Relaxed point defects in Sr3PdO4 (P2/m)

Each is one defect in a periodic cell, named by the atoms that it adds and removes. Nearby atoms may have rearranged, and its site needn't be the most stable one. Unless it was free, the lattice is the bulk crystal's, which may come from another functional.

One interstitial Sr atom (O64Pd16Sr49, charge +1, atomic moments summing to 0.9 μB), loosely relaxed in r2SCAN:
129
Lattice="7.1283 -7.8012 0.0118 7.1283 7.8012 0.0118 -0.0649 0 18.1681" pbc="T T T"
O 6.918 -3.873 0.012
O 10.54 -3.851 0.016
Sr 5.207 -1.919 0.009
Sr 8.844 -1.933 0.042
O 6.913 -0.015 0.039
O 10.514 -0.018 0.024
O 14.227 -0.006 0.03
Sr 5.245 1.941 0.016
O 6.909 3.924 0.013
O 10.541 3.903 0.019
Sr 8.884 1.944 0.051
Sr 2.168 -0.007 1.817
O 7.368 -5.899 2.027
O 10.882 1.959 2.033
O 7.385 5.913 2.049
Pd 3.574 -3.862 2.095
Pd 7.067 -3.938 2.077
O 7.375 -1.973 2.121
O 3.611 -1.897 2.086
O 10.915 -1.947 2.086
Pd 7.178 0.005 2.084
Pd 10.652 0.004 2.097
Pd 13.781 0.004 2.083
O 3.582 1.912 2.052
O 7.364 1.986 2.082
Pd 3.568 3.878 2.089
Pd 7.072 3.956 2.078
Pd 4.671 0.023 2.508
Sr 5.347 -5.835 4.001
Sr 8.988 -1.942 3.978
Sr 8.978 1.955 3.967
Sr 5.364 5.847 4.012
Sr 8.94 -5.704 4.111
O 7.14 -3.942 4.141
Sr 5.45 -2.121 4.084
O 7.208 0.014 4.128
O 10.686 0.012 4.143
O 14.102 0.013 4.12
Sr 5.442 2.141 4.089
O 7.149 3.945 4.144
Sr 8.95 5.712 4.12
O 3.602 -3.897 4.156
O 3.272 0.012 4.181
O 3.599 3.901 4.153
O 5.335 -5.843 6.569
O 8.887 -5.808 6.6
Sr 7.132 -3.9 6.63
Sr 10.691 -3.861 6.641
O 5.344 -1.959 6.57
O 8.907 -1.949 6.57
Sr -0.002 0.009 6.57
Sr 3.564 0.014 6.583
Sr 7.141 0.007 6.578
Sr 10.691 0.013 6.599
O 5.352 1.976 6.567
O 8.902 1.961 6.562
Sr 7.138 3.912 6.639
Sr 10.692 3.861 6.644
O 8.894 5.823 6.601
O 5.331 5.853 6.573
O 7.096 -7.795 9.103
Sr 5.326 -5.851 9.117
O 3.536 -3.899 9.112
O 7.1 -3.889 9.111
O 10.664 -3.894 9.12
Sr 1.755 -1.941 9.117
Sr 5.324 -1.939 9.121
Sr 8.887 -1.937 9.132
Sr 12.452 -1.937 9.135
O 3.533 0.005 9.09
O 7.104 0.003 9.106
O 10.66 0.008 9.115
Sr 5.325 1.948 9.114
Sr 8.882 1.949 9.12
Sr 1.756 1.951 9.114
O 7.097 3.901 9.116
Sr 7.085 -7.79 11.632
O 8.848 -5.834 11.644
Sr 3.527 -3.9 11.62
Sr 7.083 -3.883 11.625
Sr 10.653 -3.89 11.628
O 5.298 -1.941 11.642
Sr 3.525 0.008 11.595
Sr 7.089 0.009 11.64
Sr 10.65 0.006 11.644
O 8.86 1.947 11.649
O 5.296 1.955 11.636
O 12.422 1.951 11.65
Sr 7.085 3.889 11.627
O 8.847 5.848 11.646
O 8.858 -1.935 11.657
O 12.427 -1.94 11.653
O 3.478 0.014 13.973
O 7.013 -3.856 14.067
O 10.59 -3.892 14.064
O 7.03 0.016 14.088
O 10.592 0.015 14.079
O 14.152 0.014 14.078
O 7.014 3.852 14.068
O 10.589 3.889 14.066
Sr 5.3 -5.848 14.206
Sr 8.857 -5.847 14.182
Sr 1.739 -1.94 14.165
Sr 5.295 -1.917 14.205
Sr 8.875 -1.938 14.23
Sr 5.282 1.931 14.205
Sr 8.862 1.95 14.235
Sr 5.312 5.86 14.197
Pd 3.351 0.009 16.013
O 7.171 5.844 16.019
O 7.174 -5.831 16.058
Pd 6.93 -3.861 16.097
Pd 10.558 -3.88 16.09
O 3.649 -1.949 16.101
O 10.852 -1.935 16.129
Pd 6.983 0.009 16.13
Pd 10.54 0.008 16.113
Pd 14.029 0.005 16.121
O 3.659 1.963 16.141
Pd 6.931 3.873 16.098
Pd 10.556 3.892 16.092
O 7.301 -1.934 16.165
O 7.301 1.949 16.212
O 10.849 1.949 16.178
Sr 8.766 -5.642 17.927
Sr 8.738 5.662 17.907
O 3.218 -0.005 17.98
Sr 12.313 -1.958 18.168
Sr 12.343 1.979 18.174

One interstitial Pd atom (O64Pd17Sr48, charge +2), loosely relaxed in r2SCAN:
129
Lattice="7.1283 -7.8012 0.0118 7.1283 7.8012 0.0118 -0.0649 0 18.1681" pbc="T T T"
O 7.152 -3.832 0.014
Sr 5.418 -1.985 0.009
Sr 8.922 -1.862 0.047
O 3.555 -0.005 0.008
O 7.108 0.006 0.035
Sr 8.917 1.879 0.047
O 7.149 3.852 0.017
O 14.229 0.008 0.053
Pd 1.755 0.008 1.009
O 3.521 1.964 1.943
O 3.512 -1.946 1.968
O 6.598 -5.833 2.064
Pd 3.66 -3.925 2.087
Pd 7.122 -3.937 2.099
O 6.953 -1.966 2.088
O 10.387 -1.93 2.128
Pd 3.906 0.009 2.111
Pd 7.114 0.006 2.111
Pd 10.785 0.011 2.106
O 10.38 1.949 2.129
O 6.955 1.978 2.079
Pd 3.658 3.941 2.085
Pd 7.123 3.949 2.102
O 6.614 5.852 2.075
Pd 13.902 0.011 2.173
Sr 8.872 -5.838 3.931
Sr 8.867 5.853 3.929
Sr 5.339 -1.995 4.025
Sr 8.823 -1.947 4.003
Sr 5.344 2.008 4.023
Sr 8.822 1.96 4.003
O 3.548 -3.855 4.122
O 7.131 -3.942 4.13
Sr 12.332 -1.982 4.087
O 3.654 0.014 4.095
O 7.119 0.007 4.138
O 10.694 0.008 4.142
O 14.184 0.013 4.139
Sr 12.332 1.998 4.088
O 3.55 3.865 4.12
O 7.13 3.953 4.132
O 1.764 -1.921 6.493
O 1.763 1.934 6.493
O 5.331 1.967 6.549
O 5.315 -5.836 6.58
Sr 3.515 -3.874 6.599
Sr 7.105 -3.911 6.6
Sr 10.644 -3.917 6.61
O 5.328 -1.954 6.552
O 8.887 -1.951 6.558
O 12.441 -1.953 6.591
Sr 3.538 0.007 6.574
Sr 7.097 0.006 6.598
Sr 10.644 0.006 6.605
Sr 14.222 0.006 6.6
O 8.885 1.963 6.557
Sr 7.104 3.924 6.604
Sr 5.311 -5.844 9.106
O 3.525 -3.881 9.095
O 7.105 -3.901 9.098
Sr 1.751 -1.938 9.091
Sr 5.32 -1.945 9.099
Sr 8.878 -1.946 9.11
Sr 12.441 -1.945 9.117
O -0.021 0.007 9.079
O 3.533 0.006 9.082
O 7.094 0.005 9.101
O 10.657 0.004 9.1
Sr 1.752 1.95 9.093
Sr 5.32 1.955 9.096
Sr 8.878 1.956 9.106
O 3.527 3.893 9.094
O 7.105 3.911 9.102
O 5.315 -5.852 11.64
Sr 3.537 -3.894 11.602
Sr 7.102 -3.886 11.608
O 1.745 -1.938 11.64
O 5.306 -1.939 11.648
Sr -0.02 0.005 11.587
Sr 3.542 0.006 11.604
Sr 7.103 0.006 11.615
Sr 10.656 0.005 11.606
O 1.744 1.95 11.642
O 5.306 1.95 11.647
Sr 3.537 3.905 11.601
Sr 7.103 3.898 11.613
O 5.314 5.862 11.638
O 8.872 -1.95 11.653
O 8.871 1.961 11.65
O 3.504 -3.873 14.045
O 3.506 3.888 14.045
O 7.056 -3.884 14.063
O -0.038 0.006 14.079
O 3.497 0.007 14.083
O 7.051 0.006 14.074
O 10.618 0.002 14.058
O 7.056 3.898 14.065
Sr 5.366 -5.852 14.162
Sr 1.78 -1.95 14.191
Sr 5.342 -1.938 14.203
Sr 8.915 -1.942 14.214
Sr 1.779 1.962 14.193
Sr 5.341 1.95 14.205
Sr 8.914 1.953 14.215
Sr 5.367 5.865 14.161
O 10.921 1.936 16.041
Pd 3.54 -3.929 16.058
Pd 6.994 -3.873 16.085
Pd 10.67 -3.86 16.071
O 10.937 -1.926 16.056
Pd 3.507 0.004 16.102
Pd 7.002 0.007 16.104
Pd 10.598 0.003 16.087
Pd 14.167 0.007 16.128
Pd 6.995 3.892 16.088
O 7.295 -5.833 16.151
O 3.739 -1.961 16.207
O 7.329 -1.936 16.16
O 3.725 1.971 16.212
O 7.32 1.952 16.161
O 7.306 5.85 16.155
Sr 8.963 -5.408 17.97
Sr 8.966 5.425 17.975
Sr 5.302 -5.834 18.074
Sr 5.306 5.847 18.087
O 10.715 -3.736 18.171
O 10.666 0.012 18.184
Sr 5.35 2 18.174
O 10.721 3.755 18.171

One interstitial Pd atom (O64Pd17Sr48, charge +1, atomic moments summing to 1 μB), loosely relaxed in r2SCAN:
129
Lattice="7.1283 -7.8012 0.0118 7.1283 7.8012 0.0118 -0.0649 0 18.1681" pbc="T T T"
O 7.062 -3.74 0.025
O 10.771 -3.721 0.017
Sr 8.912 -1.827 0.032
Pd 1.789 0.008 0.018
O 3.82 0.008 0.029
O 7.147 0.008 0.036
Sr 8.913 1.843 0.032
O 10.771 3.736 0.017
O 7.061 3.754 0.026
Sr 5.354 -1.951 0.06
Sr 5.355 1.965 0.062
O 6.861 -5.832 2.019
O 3.395 -1.959 1.965
O 3.398 1.975 1.967
O 6.858 5.848 2.018
Pd 7.122 -7.793 2.077
Pd 3.665 -3.923 2.102
Pd 7.132 -3.876 2.113
O 6.87 -1.933 2.135
O 10.423 -1.929 2.118
Pd 3.684 0.007 2.121
Pd 7.176 0.008 2.122
Pd 10.776 0.008 2.104
O 10.424 1.946 2.119
O 6.872 1.95 2.137
Pd 3.666 3.94 2.102
Pd 7.133 3.893 2.114
Sr 8.875 -5.844 3.938
Sr 8.876 5.858 3.937
Sr 5.292 -1.936 4.016
Sr 8.844 -1.942 4.003
Sr 12.416 -1.945 3.999
Sr 5.292 1.95 4.015
Sr 8.845 1.955 4.001
Sr 12.417 1.959 4
O 3.588 -3.875 4.131
O 7.149 -3.917 4.139
O 0.038 0.007 4.09
O 3.563 0.007 4.147
O 10.73 0.008 4.142
O 3.587 3.89 4.131
O 7.15 3.932 4.139
O 7.145 0.007 4.156
O 5.331 -5.848 6.548
O 1.765 -1.942 6.53
O 1.766 1.955 6.532
O 5.331 5.86 6.546
Sr 3.533 -3.891 6.583
Sr 7.103 -3.907 6.586
Sr 10.662 -3.898 6.595
O 8.893 -1.95 6.565
O 5.329 -1.943 6.564
Sr -0.019 0.007 6.561
Sr 3.524 0.006 6.594
Sr 7.103 0.006 6.598
Sr 10.663 0.006 6.588
O 5.328 1.954 6.562
O 8.893 1.961 6.562
Sr 7.103 3.918 6.59
Sr 5.319 -5.845 9.096
Sr 8.882 -5.844 9.104
O 3.534 -3.89 9.097
O 7.103 -3.898 9.102
Sr 1.754 -1.946 9.089
Sr 5.319 -1.944 9.106
Sr 8.883 -1.945 9.11
Sr 12.446 -1.944 9.105
O -0.02 0.005 9.079
O 3.53 0.006 9.112
O 7.098 0.004 9.108
O 10.666 0.007 9.099
Sr 5.319 1.955 9.103
Sr 8.882 1.956 9.106
O 3.535 3.9 9.097
O 7.102 3.91 9.107
O 5.309 -5.845 11.634
Sr 3.532 -3.884 11.611
Sr 7.106 -3.894 11.618
Sr -0.017 0.006 11.593
Sr 3.531 0.005 11.629
Sr 7.099 0.006 11.622
Sr 10.662 0.005 11.609
Sr 3.532 3.897 11.611
Sr 7.106 3.905 11.621
O 5.31 5.856 11.633
O 1.744 -1.941 11.651
O 5.305 -1.942 11.658
O 8.871 -1.948 11.653
O 1.745 1.952 11.653
O 5.304 1.954 11.656
O 8.872 1.959 11.651
O 7.08 -7.795 14.052
O 3.493 -3.869 14.059
O 7.05 -3.905 14.07
O 10.621 -3.92 14.07
O 3.481 0.006 14.1
O 7.036 0.007 14.073
O 10.618 0.007 14.055
O 7.05 3.917 14.07
Sr 5.354 -5.852 14.176
Sr 5.342 -1.945 14.222
Sr 8.92 -1.944 14.213
Sr 5.344 1.957 14.22
Sr 8.921 1.956 14.211
Sr 5.354 5.864 14.175
Sr 1.762 -1.944 14.255
Sr 1.763 1.956 14.256
Pd 6.974 -3.865 16.098
Pd 10.644 -3.867 16.094
O 7.343 -1.931 16.107
O 10.92 -1.929 16.064
Pd 3.523 0.007 16.124
Pd 6.994 0.007 16.111
Pd 10.592 0.007 16.091
Pd 14.088 0.007 16.09
O 7.346 1.946 16.107
O 10.923 1.942 16.067
Pd 6.973 3.878 16.099
Pd 10.644 3.879 16.094
O 7.253 -5.828 16.222
O 3.734 -1.96 16.218
O 3.74 1.973 16.215
O 7.25 5.841 16.222
Sr 5.291 -5.838 18.14
Sr 5.29 5.854 18.139
Sr 8.863 -5.236 18.176
O 10.617 0.007 18.179
O 13.954 0.008 18.183
Sr 8.862 5.25 18.173

O in place of one Sr atom (O65Pd16Sr47, charge -2), loosely relaxed in r2SCAN:
128
Lattice="7.1283 -7.8012 0.0118 7.1283 7.8012 0.0118 -0.0649 0 18.1681" pbc="T T T"
O 10.68 -3.822 0.02
Sr 12.472 -1.936 0.019
O 3.554 -0.058 0.006
O 7.129 0.033 0.012
Sr 5.338 1.967 0.042
O 7.123 3.903 0.014
O 3.462 1.964 1.913
O 6.888 -5.836 1.969
Pd 3.596 -3.886 2.083
Pd 7.14 -3.875 2.075
O 3.259 -1.941 2.076
O 6.826 -1.93 2.059
O 10.398 -1.928 2.072
Pd 0.017 0.005 2.066
Pd 3.609 -0.003 2.085
Pd 7.169 0.01 2.094
Pd 10.724 0.018 2.094
O 6.897 1.965 2.083
O 10.416 1.967 2.068
Pd 3.611 3.931 2.083
Pd 7.176 3.918 2.096
O 6.841 5.86 2.072
Sr 8.863 -5.833 3.871
Sr 5.266 -1.945 4.013
Sr 8.826 -1.95 3.999
Sr 12.395 -1.932 4.02
Sr 5.284 1.963 3.982
Sr 8.845 1.96 4.001
Sr 12.429 1.962 3.98
Sr 8.823 5.88 4.008
O 7.116 -7.776 4.117
O 3.563 -3.895 4.124
O 7.114 -3.896 4.11
O 3.577 0.023 4.124
O 7.133 0.006 4.137
O 10.693 0.02 4.135
O 3.579 3.907 4.117
O 7.139 3.915 4.138
O 8.872 -5.824 6.244
O 5.327 -5.84 6.54
O 5.345 -1.98 6.517
O 8.884 -1.943 6.54
O 12.449 -1.94 6.516
O 8.875 1.966 6.54
Sr 7.153 -7.702 6.635
Sr 7.165 -3.987 6.609
Sr 10.577 -3.957 6.64
Sr 3.542 -3.877 6.592
O 1.757 -1.913 6.551
Sr 7.057 -0.017 6.617
Sr 10.671 0 6.605
Sr 3.438 0.123 6.618
O 5.29 1.958 6.555
Sr 7.067 3.931 6.606
Sr 5.451 -5.872 9.093
O 7.018 -3.8 9.092
O 10.78 -3.705 9.105
Sr 5.4 -2.077 9.089
Sr 8.891 -2.001 9.092
Sr 12.432 -1.935 9.099
Sr 1.721 -1.849 9.086
O 3.886 -0.357 9.092
O 14.032 -0.143 9.105
O 7.133 0.01 9.098
O 10.624 0.035 9.1
O 2.824 0.69 9.083
Sr 5.124 1.997 9.086
Sr 8.866 1.955 9.096
O 7.105 3.909 9.097
O 10.656 3.888 9.095
Sr 7.145 -7.708 11.549
O 5.301 -5.84 11.64
Sr 7.158 -3.979 11.574
Sr 10.569 -3.959 11.57
Sr 3.533 -3.876 11.573
O 1.735 -1.912 11.622
O 8.86 -1.943 11.648
Sr 7.051 -0.012 11.58
Sr 10.667 -0.002 11.592
Sr 3.427 0.132 11.561
O 5.263 1.96 11.626
Sr 7.064 3.93 11.59
O 5.317 -1.98 11.663
O 12.414 -1.947 11.687
O 8.845 1.964 11.653
O 8.835 -5.826 11.945
O 7.019 -3.895 14.071
O 10.613 -3.897 14.079
O 3.482 0.03 14.057
O 7.027 0.02 14.056
O 10.588 0.008 14.061
O 14.149 0.019 14.077
O 7.033 3.907 14.057
O 10.584 3.916 14.057
Sr 5.316 -5.841 14.198
Sr 8.899 -1.951 14.192
Sr 1.774 -1.92 14.176
Sr 5.337 -1.937 14.164
Sr 5.297 1.964 14.211
Sr 8.882 1.961 14.19
Sr 5.334 5.86 14.175
Sr 8.861 -5.832 14.32
Pd 6.99 -3.871 16.102
Pd 10.588 -3.878 16.115
O 3.761 -1.94 16.097
O 7.322 -1.928 16.124
O 10.887 -1.93 16.133
Pd 3.46 0.007 16.099
Pd 7 0.018 16.097
Pd 10.555 0.012 16.1
Pd 14.121 -0.003 16.111
O 7.308 1.966 16.124
O 10.832 1.965 16.117
Pd 7.005 3.914 16.098
Pd 10.554 3.919 16.097
O 7.337 5.858 16.118
O 3.718 1.964 16.218
O 7.146 -5.838 16.262
Sr 5.28 -5.837 18.14
Sr 8.84 -5.836 18.177
O 3.528 -3.889 18.166
O 7.106 -3.83 18.173
Sr 1.715 -1.944 18.168
Sr 5.282 -1.936 18.161
Sr 8.843 -1.927 18.176
O 10.651 0.029 18.18
Sr 8.841 1.964 18.177
O 7.097 7.753 18.174

O in place of one Pd atom (O65Pd15Sr48, charge -2), loosely relaxed in r2SCAN:
128
Lattice="7.1283 -7.8012 0.0118 7.1283 7.8012 0.0118 -0.0649 0 18.1681" pbc="T T T"
Sr 5.236 -1.965 0.028
Sr 8.799 -1.984 0.035
O 3.382 -0.022 0.009
Sr 5.233 1.931 0.033
Sr 8.809 1.958 0.027
Sr 8.723 -5.942 0.118
Sr 12.453 -1.906 0.06
Sr 12.461 1.879 0.094
Sr 8.722 5.921 0.101
O 7.034 5.773 1.901
O 7.072 -5.808 2.009
Pd 3.612 -3.907 2.049
Pd 7.121 -3.891 2.044
O 10.454 -1.959 1.996
O 6.857 -1.931 2.025
O 3.366 1.938 2.033
O 6.895 1.908 2.026
O 10.468 1.945 1.968
Pd 3.622 3.896 2.046
Pd 7.118 3.871 2.015
O 3.326 -1.954 2.081
Pd 3.649 -0.012 2.064
Pd 7.145 -0.014 2.064
Pd 10.693 -0.007 2.06
O 7.122 7.656 3.266
Sr 5.41 5.928 3.832
Sr 5.4 -5.922 3.851
Sr 8.79 -5.914 3.858
Sr 5.288 -1.981 3.938
Sr 8.855 -1.975 3.919
Sr 5.3 1.969 3.926
Sr 8.864 1.968 3.906
Sr 8.757 5.935 3.87
O 3.625 -3.954 4.085
O 7.151 -3.916 4.112
O 3.596 0.001 4.102
O 7.166 -0.007 4.113
O 10.735 -0.004 4.096
O 3.623 3.929 4.082
O 7.15 3.93 4.093
O 7.113 -7.579 4.674
Sr 3.557 -3.92 6.512
Sr 7.117 -3.943 6.544
O 5.335 -1.947 6.543
O 8.912 -1.947 6.541
Sr 3.521 0.011 6.536
Sr 7.12 -0.005 6.528
Sr 10.717 0.011 6.533
O 5.348 1.952 6.537
O 8.898 1.95 6.534
Sr 3.558 3.911 6.509
Sr 7.12 3.939 6.533
O 5.313 -5.822 6.641
O 1.779 -1.957 6.596
O 1.809 1.989 6.629
O 5.34 5.847 6.598
Sr -0.009 0.017 6.843
Sr 5.316 -5.814 9.126
O 3.552 -3.898 9.094
O 7.128 -3.897 9.107
Sr 1.794 -1.986 9.112
Sr 5.353 -1.953 9.066
Sr 8.903 -1.946 9.076
O 3.562 -0.009 9.09
O 7.125 0.004 9.078
O 10.683 -0.004 9.1
Sr 5.341 1.946 9.068
Sr 8.911 1.944 9.069
Sr 1.81 1.984 9.116
O 3.561 3.908 9.091
O 7.122 3.885 9.093
Sr 5.327 5.817 9.12
O -0.006 -0.006 9.218
O 5.325 -5.836 11.644
Sr 3.57 -3.906 11.635
Sr 7.137 -3.895 11.635
O 1.8 -1.976 11.632
O 5.34 -1.953 11.617
O 8.909 -1.95 11.629
Sr 0.012 -0.007 11.632
Sr 3.571 -0.005 11.626
Sr 7.138 -0.011 11.616
Sr 10.699 -0.004 11.638
O 5.346 1.94 11.615
O 8.903 1.939 11.623
O 1.799 1.969 11.634
Sr 3.576 3.898 11.634
Sr 7.135 3.896 11.624
O 5.324 5.83 11.639
O 7.102 -3.907 14.049
O -0.012 -0.011 13.977
O 7.104 -0.013 14.043
O 7.106 3.889 14.039
O 3.538 -0.008 14.058
O 10.657 -0.001 14.072
O 3.539 3.901 14.062
O 10.667 3.872 14.077
Sr 5.382 -5.866 14.245
Sr 1.808 -1.953 14.238
Sr 5.389 -1.959 14.218
Sr 8.948 -1.959 14.243
Sr 1.813 1.937 14.236
Sr 5.391 1.94 14.218
Sr 8.949 1.94 14.236
Sr 5.382 5.847 14.238
O 7.317 -5.857 16.096
Pd 7.017 -3.912 16.103
Pd 10.59 -3.915 16.136
O 3.78 -1.959 16.057
O 7.32 -1.96 16.092
O 10.882 -1.96 16.133
Pd 3.474 -0.011 16.115
Pd 7.02 -0.012 16.101
Pd 10.58 -0.006 16.13
Pd 14.115 -0.008 16.065
O 3.786 1.938 16.063
O 7.331 1.933 16.079
Pd 7.018 3.883 16.093
Pd 10.59 3.894 16.138
O 7.293 5.834 16.096
O 10.903 1.943 16.175
O 14.003 -0.002 18.021
O 6.83 -3.892 18.145
O 6.822 3.829 18.127
O 10.376 -3.968 18.177
O 6.862 -0.014 18.152
O 10.403 -0.026 18.177
O 10.375 3.972 18.18

O in place of one Pd atom (O65Pd15Sr48, charge -1, atomic moments summing to 0.9 μB), relaxed in r2SCAN:
128
Lattice="7.1283 -7.8012 0.0118 7.1283 7.8012 0.0118 -0.0649 0 18.1681" pbc="T T T"
O 10.472 -3.949 0.018
Sr 8.81 -1.982 0.032
O 3.405 -0.012 0.009
O 10.512 -0.044 0.016
Sr 5.247 1.939 0.035
Sr 8.853 1.957 0.023
Sr 8.752 -5.934 0.115
Sr 12.482 1.871 0.091
Sr 8.761 5.929 0.065
O 6.976 5.793 1.903
O 7.094 -5.819 2.041
Pd 3.622 -3.895 2.045
O 10.438 -1.959 2.03
O 6.849 -1.925 1.956
O 10.506 1.948 2.002
Pd 3.632 3.901 2.05
Pd 7.094 3.916 2.043
Pd 7.118 -3.895 2.073
O 3.304 -1.951 2.059
Pd 3.651 -0.017 2.061
Pd 7.13 -0.005 2.064
Pd 10.711 -0.011 2.064
O 3.398 1.939 2.062
O 7.058 1.949 2.171
O 7.169 7.649 3.103
Sr 5.371 -5.888 3.873
Sr 8.839 -5.89 3.884
Sr 5.306 -1.967 3.936
Sr 8.856 -1.969 3.937
Sr 12.472 -1.907 3.896
Sr 8.891 1.959 3.932
Sr 8.843 5.884 3.932
Sr 5.311 1.953 3.952
O 3.62 -3.923 4.092
O 7.149 -3.904 4.125
O 3.596 -0.013 4.105
O 7.159 -0.038 4.114
O 10.747 0.001 4.104
O 3.627 3.924 4.094
O 7.144 3.964 4.1
O 7.138 -7.767 4.518
Sr 3.558 -3.916 6.537
O 5.338 -1.957 6.54
O 8.906 -1.95 6.536
Sr 3.541 0.002 6.549
Sr 7.115 -0.011 6.549
O 8.899 1.947 6.535
O 5.346 1.954 6.532
Sr 3.552 3.907 6.536
O 5.337 -5.846 6.568
Sr 7.116 -3.925 6.56
O 1.784 -1.957 6.562
Sr 10.696 -0.001 6.554
O 1.781 1.956 6.567
Sr 7.117 3.925 6.552
O 5.337 5.847 6.562
Sr 7.112 -7.789 6.777
Sr 5.319 -5.826 9.109
O 3.557 -3.906 9.085
O 7.114 -3.896 9.097
Sr 1.79 -1.984 9.104
Sr 5.337 -1.945 9.081
Sr 8.904 -1.95 9.084
O 3.546 -0.002 9.081
O 7.122 -0.005 9.08
O 10.679 0 9.095
Sr 5.337 1.939 9.081
Sr 8.9 1.945 9.083
Sr 1.791 1.981 9.104
O 3.557 3.9 9.086
O 7.111 3.895 9.086
Sr 5.318 5.826 9.105
O -0.007 -0.007 9.153
O 5.316 -5.839 11.628
Sr 3.558 -3.905 11.631
Sr 7.125 -3.904 11.633
O 1.781 -1.969 11.625
O 5.33 -1.955 11.625
O 8.892 -1.947 11.632
Sr -0.005 -0.001 11.615
Sr 3.56 -0.003 11.619
Sr 7.122 -0.005 11.618
Sr 10.687 -0.006 11.635
O 5.331 1.949 11.62
O 8.892 1.94 11.625
O 1.78 1.961 11.622
Sr 3.554 3.899 11.634
Sr 7.127 3.896 11.622
O 5.315 5.83 11.627
O -0.033 -0.003 13.976
O 7.086 -3.904 14.059
O 3.525 0.004 14.056
O 7.087 -0.014 14.055
O 10.639 0.007 14.072
O 3.52 3.895 14.064
O 7.086 3.896 14.05
O 10.651 3.872 14.075
Sr 5.374 -5.863 14.243
Sr 5.365 -1.959 14.229
Sr 1.791 -1.946 14.235
Sr 1.804 1.937 14.23
Sr 5.382 1.946 14.219
Sr 8.943 1.949 14.227
Sr 5.363 5.854 14.23
Sr 8.921 -1.959 14.257
O 7.333 -5.857 16.111
Pd 7.009 -3.916 16.11
Pd 10.585 -3.917 16.131
O 3.737 -1.955 16.061
O 7.277 -1.954 16.14
O 10.856 -1.957 16.124
Pd 3.469 0.002 16.109
Pd 7.015 0.004 16.107
Pd 10.574 0.002 16.124
Pd 14.114 -0.004 16.07
O 3.817 1.944 16.098
O 7.354 1.942 16.086
Pd 7.008 3.884 16.099
Pd 10.583 3.89 16.131
O 7.276 5.836 16.104
O 10.916 1.945 16.2
O 14.031 -0.014 18.032
Sr 5.193 -1.965 18.148
O 6.869 -3.92 18.168
Sr 12.363 -1.905 18.176
O 6.881 0.054 18.169
O 6.859 3.814 18.159
O 10.402 3.971 18.182

O in place of one Pd atom (O65Pd15Sr48, charge -3, atomic moments summing to 0.9 μB), relaxed in r2SCAN:
128
Lattice="7.1283 -7.8012 0.0118 7.1283 7.8012 0.0118 -0.0649 0 18.1681" pbc="T T T"
Sr 8.8 -2.011 0.035
O 10.356 -0.001 0.027
Sr 8.799 2.008 0.036
Sr 12.388 -1.897 0.113
Sr 12.386 1.894 0.114
Sr 8.652 -6.067 0.222
Sr 8.653 6.064 0.221
O 6.893 -5.841 2.031
O 3.973 -1.96 2.023
O 10.727 -1.97 2.03
O 1.705 -0.002 2.031
O 3.973 1.957 2.024
O 10.727 1.967 2.032
O 6.893 5.838 2.03
Pd 10.563 -3.955 2.072
Pd 6.983 -3.909 2.067
O 7.35 -1.943 2.062
Pd 3.759 -0.002 2.06
Pd 7.03 -0.001 2.077
Pd 10.465 -0.002 2.082
O 7.351 1.94 2.065
Pd 6.983 3.906 2.066
Pd 10.562 3.951 2.072
Sr 1.584 -1.733 3.769
Sr 1.584 1.73 3.767
Sr 12.479 -1.844 3.912
Sr 12.478 1.841 3.911
Sr 5.388 -1.983 3.984
Sr 8.906 -2.008 3.954
Sr 5.389 1.979 3.984
Sr 8.907 2.005 3.956
O 7.068 -3.946 4.123
O 10.635 -3.938 4.108
O 3.699 -0.002 4.142
O 7.109 -0.002 4.131
O 10.569 -0.002 4.125
O 7.069 3.943 4.122
O 10.634 3.937 4.109
O 14.09 -0.001 4.425
Sr 7.11 -3.967 6.542
Sr 3.535 -3.869 6.511
Sr 3.524 -0.002 6.535
Sr 3.53 3.866 6.511
Sr 7.109 3.965 6.538
O 5.335 -1.962 6.582
O 8.88 -1.959 6.574
O 12.4 -1.992 6.64
O 1.766 -1.94 6.612
Sr 7.121 -0.001 6.551
Sr 10.692 -0.002 6.559
O 1.761 1.934 6.611
O 5.335 1.961 6.584
O 8.879 1.958 6.575
O 12.405 1.987 6.638
Sr 7.106 7.797 6.676
Sr 5.311 -5.839 9.106
O 3.529 -3.898 9.108
O 7.104 -3.908 9.111
Sr 1.77 -1.953 9.102
Sr 5.325 -1.964 9.078
Sr 8.89 -1.963 9.082
O 3.55 -0.001 9.097
O 7.105 -0.004 9.099
O 10.653 -0.002 9.115
Sr 1.77 1.954 9.099
Sr 5.331 1.959 9.081
Sr 8.884 1.957 9.086
O 3.535 3.895 9.107
O 7.106 3.906 9.108
Sr 5.312 5.839 9.109
O 14.219 0.002 9.192
Sr 3.549 -3.9 11.637
Sr 7.117 -3.916 11.634
O 1.768 -1.968 11.633
O 5.332 -1.955 11.626
O 8.88 -1.947 11.643
Sr -0.019 -0.001 11.619
Sr 3.547 -0.005 11.616
Sr 7.123 0.004 11.616
Sr 10.677 -0.005 11.645
O 8.886 1.946 11.644
O 1.771 1.963 11.632
O 5.325 1.953 11.629
Sr 3.545 3.903 11.638
Sr 7.116 3.907 11.631
O 5.299 -5.837 11.651
O 5.3 5.832 11.652
O -0.035 -0.002 13.969
O 3.525 -0.002 14.016
O 7.088 -3.917 14.057
O 10.649 -3.872 14.081
O 7.094 -0.002 14.051
O 10.631 -0.002 14.087
O 7.088 3.914 14.056
O 10.648 3.869 14.081
Sr 5.378 -1.959 14.208
Sr 1.796 -1.932 14.248
Sr 1.796 1.929 14.247
Sr 5.38 1.955 14.209
Sr 5.341 -5.854 14.263
Sr 8.916 -1.961 14.259
Sr 8.916 1.957 14.26
Sr 5.34 5.852 14.264
O 3.769 -1.954 16.003
O 3.769 1.951 16.002
O 7.308 -5.862 16.117
Pd 6.984 -3.924 16.116
O 7.277 -1.96 16.111
Pd 3.487 -0.001 16.09
Pd 6.999 -0.002 16.113
Pd 10.505 -0.002 16.148
Pd 14.055 -0.002 16.057
O 7.277 1.956 16.11
Pd 6.984 3.921 16.116
O 7.306 5.859 16.119
Pd 10.531 -3.918 16.15
O 10.822 -1.956 16.18
O 10.823 1.953 16.179
Pd 10.531 3.915 16.151
O 13.86 -0.001 17.996
Sr 5.194 -1.956 18.105
O 3.405 -0.002 18.115
Sr 5.192 1.952 18.104
O 10.238 -4.053 18.182
O 6.758 -3.907 18.158
O 6.821 -0.001 18.163
O 6.757 3.901 18.158
O 10.237 4.048 18.182
